Relaxed structures: Ti(0001) on YOF(0001) (rhombohedral oxyfluoride structure)

The metal film is strained to fit the substrate, and the learned potential PET-MAD placed it. DFT then relaxed the substrate's upper half and the film's two nearest planes, with the rest of the film rigid.

The strained film alone (28 Ti atoms), relaxed in r2SCAN+rVV10:
28
Lattice="3.786 6.5575 0 -7.572 0 0 0 0 31.6383" pbc="T T F"
Ti -0.356 2.702 18.858
Ti -5.271 3.655 19.143
Ti -2.509 4.526 19.127
Ti 2.935 6.473 19.142
Ti -5.79 0.857 19.163
Ti -3.005 1.782 19.152
Ti 0.182 5.473 19.155
Ti -4.138 0.514 21.323
Ti -1.376 1.488 21.302
Ti 1.195 2.417 21.303
Ti -3.653 3.314 21.341
Ti -0.89 4.183 21.294
Ti 1.829 5.246 21.345
Ti -3.024 6.084 21.341
Ti -5.758 0.822 23.77
Ti -3.053 1.758 23.77
Ti -0.349 2.695 23.77
Ti -5.217 3.632 23.77
Ti -2.513 4.569 23.77
Ti 0.192 5.506 23.77
Ti 2.896 6.442 23.77
Ti -4.135 0.509 26.083
Ti -1.431 1.446 26.083
Ti 1.273 2.383 26.083
Ti -3.594 3.32 26.083
Ti -0.89 4.256 26.083
Ti 1.814 5.193 26.083
Ti -3.053 6.13 26.083

The substrate's slab alone (16 F, 16 O and 16 Y atoms), relaxed in r2SCAN+rVV10:
48
Lattice="3.786 6.5575 0 -7.572 0 0 0 0 31.6383" pbc="T T F"
F -1.894 3.277 5.5
F 1.892 3.277 5.5
F -0.001 6.556 5.5
F 3.785 6.556 5.5
Y -5.679 1.092 6.562
Y -1.894 1.092 6.562
Y -3.787 4.37 6.562
Y -0.001 4.37 6.562
O -3.787 2.185 7.127
O -0.001 2.185 7.127
O -1.894 5.463 7.127
O 1.892 5.463 7.127
O -5.679 1.092 8.813
O -1.893 1.092 8.813
O -3.786 4.371 8.813
O 0 4.371 8.813
Y -3.786 2.185 9.375
Y 0 2.185 9.375
Y -1.893 5.464 9.375
Y 1.893 5.464 9.375
F -3.786 0 10.426
F 0 0 10.426
F -1.893 3.279 10.426
F 1.893 3.279 10.426
F -3.786 2.186 11.783
F 0 2.186 11.783
F -1.893 5.465 11.783
F 1.893 5.465 11.783
Y -1.893 3.278 12.832
Y 1.893 3.278 12.832
Y 0 6.557 12.832
Y 3.786 6.557 12.832
O -5.679 1.092 13.394
O -1.894 1.092 13.394
O -3.786 4.371 13.394
O 0 4.371 13.394
O -1.894 3.278 15.077
O 1.892 3.278 15.077
O -0.001 6.556 15.077
O 3.785 6.556 15.077
Y -5.68 1.092 15.643
Y -1.894 1.092 15.643
Y -3.787 4.371 15.643
Y -0.001 4.371 15.643
F -3.787 2.185 16.704
F -0.001 2.185 16.704
F -1.894 5.464 16.704
F 1.892 5.464 16.704

The strained film alone (28 Ti atoms), relaxed in r2SCAN+rVV10:
28
Lattice="3.786 6.5575 0 -7.572 0 0 0 0 31.6383" pbc="T T F"
Ti -1.259 0.116 18.934
Ti -6.127 1.053 18.934
Ti -3.422 1.99 18.934
Ti -0.718 2.927 18.934
Ti 1.986 3.864 18.934
Ti -2.882 4.8 18.934
Ti -0.177 5.737 18.934
Ti -4.501 0.743 21.147
Ti -1.797 1.68 21.147
Ti 0.907 2.617 21.147
Ti -3.96 3.554 21.147
Ti -1.256 4.491 21.147
Ti 1.448 5.427 21.147
Ti -3.419 6.364 21.147
Ti -1.254 0.117 23.592
Ti -6.122 1.054 23.592
Ti -3.417 1.991 23.592
Ti -0.713 2.928 23.592
Ti 1.991 3.865 23.592
Ti -2.876 4.801 23.592
Ti -0.172 5.738 23.592
Ti -4.499 0.742 25.905
Ti -1.795 1.679 25.905
Ti 0.91 2.616 25.905
Ti -3.958 3.552 25.905
Ti -1.254 4.489 25.905
Ti 1.45 5.426 25.905
Ti -3.417 6.363 25.905
